Relaxed structures: F-43m CdSe(110) on P21/c As2Se3(010)

2 cells of CdSe(110) on 1 of As2Se3(010), with [1-10] along [100]; the film is strained by −0.1% and −1.1% in the plane and +0.6% along its normal. The learned potential PET-MAD placed the film on the substrate, for up to three pairs of terminations. DFT then relaxed up to 6 Å on each side of the interface, with the rest of the substrate held and the rest of the film rigid, and the same atoms of each slab alone.

The strained slab of F-43m CdSe(110) alone (22 Cd and 22 Se atoms), relaxed in r2SCAN+rVV10:
44
Lattice="4.3063 0 0 -0.1093 12.1222 0 0 0 35.84" pbc="T T F"
Se 1.241 1.587 6.867
Se 1.186 7.649 6.867
Cd 3.395 2.805 7.601
Cd 3.34 8.866 7.601
Cd 1.255 0.241 9.112
Cd 1.2 6.302 9.112
Se 3.355 4.77 9.286
Se 3.301 10.831 9.286
Se 1.23 1.707 11.363
Se 1.176 7.768 11.363
Cd 3.383 3.239 11.45
Cd 3.329 9.3 11.45
Cd 1.252 0.253 13.572
Se 3.351 4.784 13.571
Cd 1.197 6.314 13.572
Se 3.296 10.845 13.571
Se 1.225 1.753 15.745
Cd 3.378 3.283 15.746
Se 1.171 7.814 15.745
Cd 3.323 9.345 15.746
Cd 1.252 0.253 17.92
Se 3.351 4.784 17.919
Cd 1.197 6.314 17.92
Se 3.296 10.845 17.919
Se 1.225 1.753 20.093
Cd 3.378 3.283 20.095
Se 1.171 7.814 20.093
Cd 3.323 9.345 20.095
Cd 1.252 0.253 22.269
Se 3.351 4.784 22.268
Cd 1.197 6.314 22.269
Se 3.296 10.845 22.268
Cd 3.383 3.242 24.39
Cd 3.329 9.303 24.39
Se 1.23 1.708 24.476
Se 1.176 7.769 24.476
Se 3.355 4.774 26.555
Se 3.301 10.835 26.555
Cd 1.255 0.243 26.728
Cd 1.2 6.304 26.728
Cd 3.395 2.804 28.238
Cd 3.34 8.865 28.238
Se 1.24 1.583 28.973
Se 1.186 7.644 28.973
